Relaxed structures: Fm-3m VN(100) on Pca21 CoAsS(010)

4 cells of VN(100) on 1 of CoAsS(010), with [01-1] along [001]; the film is strained by −4.4% and −4.5% in the plane and +2.9% along its normal. The learned potential PET-MAD placed the film on the substrate, for up to three pairs of terminations. DFT then relaxed up to 6 Å on each side of the interface, with the rest of the substrate held and the rest of the film rigid, and the same atoms of each slab alone.

The interface (16 As, 16 Co, 24 N, 16 S and 24 V atoms), relaxed in r2SCAN+rVV10:
96
Lattice="5.5386 0 0 0 5.544 0 0 0 48" pbc="T T F"
S 0.743 3.475 7.117
S 3.513 4.838 7.115
Co 2.736 2.874 7.794
Co 5.507 5.437 7.795
As 2.103 0.671 8.305
As 4.87 2.096 8.305
As 2.1 3.445 9.867
As 4.869 4.868 9.867
Co 2.765 0.044 10.566
Co 5.533 2.726 10.566
S 0.677 0.662 11.157
S 3.446 2.109 11.159
S 0.666 3.426 12.608
S 3.435 4.89 12.608
Co 2.772 2.801 13.219
Co 0.003 5.515 13.219
As 2.119 0.664 13.937
As 4.888 2.108 13.937
As 2.119 3.436 15.382
As 4.888 4.88 15.382
Co 2.772 0.029 16.1
Co 0.003 2.743 16.1
S 0.666 0.654 16.711
S 3.435 2.118 16.711
S 0.666 3.426 18.158
S 3.435 4.89 18.158
Co 2.772 2.801 18.77
Co 0.003 5.515 18.77
As 2.119 0.664 19.487
As 4.888 2.108 19.487
As 2.119 3.436 20.933
As 4.888 4.88 20.933
Co 2.772 0.029 21.65
Co 0.003 2.743 21.65
S 0.666 0.654 22.262
S 3.435 2.118 22.262
S 0.673 3.428 23.707
S 3.442 4.888 23.707
Co 2.771 2.808 24.324
Co 0.002 5.509 24.324
As 2.116 0.675 25.006
As 4.885 2.098 25.006
As 2.122 3.469 26.546
As 4.892 4.847 26.546
Co 2.782 0.084 27.129
Co 0.012 2.688 27.129
S 0.772 0.667 27.739
S 3.541 2.105 27.74
N 2.049 4.155 29.878
N 4.819 4.161 29.879
N 2.048 1.388 30.189
N 4.817 1.384 30.189
V 3.431 2.789 30.155
V 0.661 2.856 30.236
V 0.662 5.527 30.155
V 3.43 5.459 30.235
V 2.048 4.153 32.023
V 4.816 4.161 32.023
V 2.033 1.386 32.146
V 4.801 1.383 32.146
N 0.654 2.783 32.245
N 3.424 5.531 32.244
N 3.427 2.782 32.274
N 0.657 5.531 32.275
N 2.044 4.157 34.272
N 4.812 4.157 34.274
N 2.044 1.385 34.362
N 4.813 1.385 34.362
V 0.66 2.803 34.606
V 3.429 2.789 34.604
V 0.659 5.525 34.603
V 3.429 5.512 34.607
N 0.661 0.002 36.547
N 3.43 0.002 36.547
V 2.046 1.388 36.547
V 4.815 1.388 36.547
N 0.661 2.774 36.547
N 3.43 2.774 36.547
V 2.046 4.16 36.547
V 4.815 4.16 36.547
N 2.046 1.383 38.614
N 4.816 1.383 38.614
N 2.046 4.155 38.614
N 4.816 4.155 38.614
V 0.66 2.769 38.831
V 3.43 2.769 38.831
V 0.66 5.541 38.831
V 3.43 5.541 38.831
V 2.05 1.391 40.629
V 4.819 1.391 40.629
V 2.05 4.162 40.629
V 4.819 4.162 40.629
N 0.666 0.005 40.923
N 3.435 0.005 40.923
N 0.666 2.777 40.923
N 3.435 2.777 40.923

The strained slab of Fm-3m VN(100) alone (24 N and 24 V atoms), relaxed in r2SCAN+rVV10:
48
Lattice="5.5386 0 0 0 5.544 0 0 0 24" pbc="T T F"
N 2.087 1.388 6.435
N 4.856 1.388 6.435
N 2.087 4.16 6.436
N 4.856 4.16 6.436
V 0.703 0.003 6.772
V 3.471 0.002 6.772
V 0.702 2.773 6.772
V 3.472 2.774 6.772
V 2.087 1.388 8.581
V 4.856 1.388 8.581
V 2.087 4.16 8.581
V 4.856 4.16 8.581
N 0.701 0.002 8.772
N 3.472 0.004 8.772
N 0.703 2.775 8.772
N 3.47 2.774 8.771
N 2.086 1.387 10.793
N 4.857 1.389 10.792
N 2.088 4.161 10.793
N 4.855 4.16 10.793
V 0.7 0.003 11.091
V 3.471 0.005 11.091
V 0.702 2.776 11.091
V 3.469 2.775 11.091
N 0.704 0.002 13.033
N 3.473 0.002 13.033
V 2.088 1.388 13.033
V 4.858 1.388 13.033
N 0.704 2.774 13.033
N 3.473 2.774 13.033
V 2.088 4.16 13.033
V 4.858 4.16 13.033
N 2.089 1.383 15.101
N 4.858 1.383 15.101
N 2.089 4.154 15.101
N 4.858 4.154 15.101
V 0.703 2.769 15.318
V 3.472 2.769 15.318
V 0.703 5.541 15.318
V 3.472 5.541 15.318
V 2.092 1.39 17.115
V 4.861 1.39 17.115
V 2.092 4.162 17.115
V 4.861 4.162 17.115
N 0.709 0.005 17.41
N 3.478 0.005 17.41
N 0.709 2.777 17.41
N 3.478 2.777 17.41
